Relaxed crystal structures

ReIrAs4 (P21212), relaxed in r2SCAN:
{"group": "P2_12_12", "cell": {"a": 5.45, "b": 6.237, "c": 6.122}, "sites": [["Re", "2a", 0, 0, 0.8718], ["Ir", "2a", 0, 0, 0.3759], ["As", "4c", 0.169, 0.3635, 0.876], ["As", "4c", 0.1725, 0.3694, 0.3722]]}

IrAsTe (Pmn21), relaxed in r2SCAN:
{"group": "Pmn2_1", "cell": {"a": 3.939, "b": 5.067, "c": 6.21}, "sites": [["Ir", "2a", 0, 0.7689, 0], ["As", "2a", 0, 0.9691, 0.3654], ["Te", "2a", 0, 0.5439, 0.6196]]}
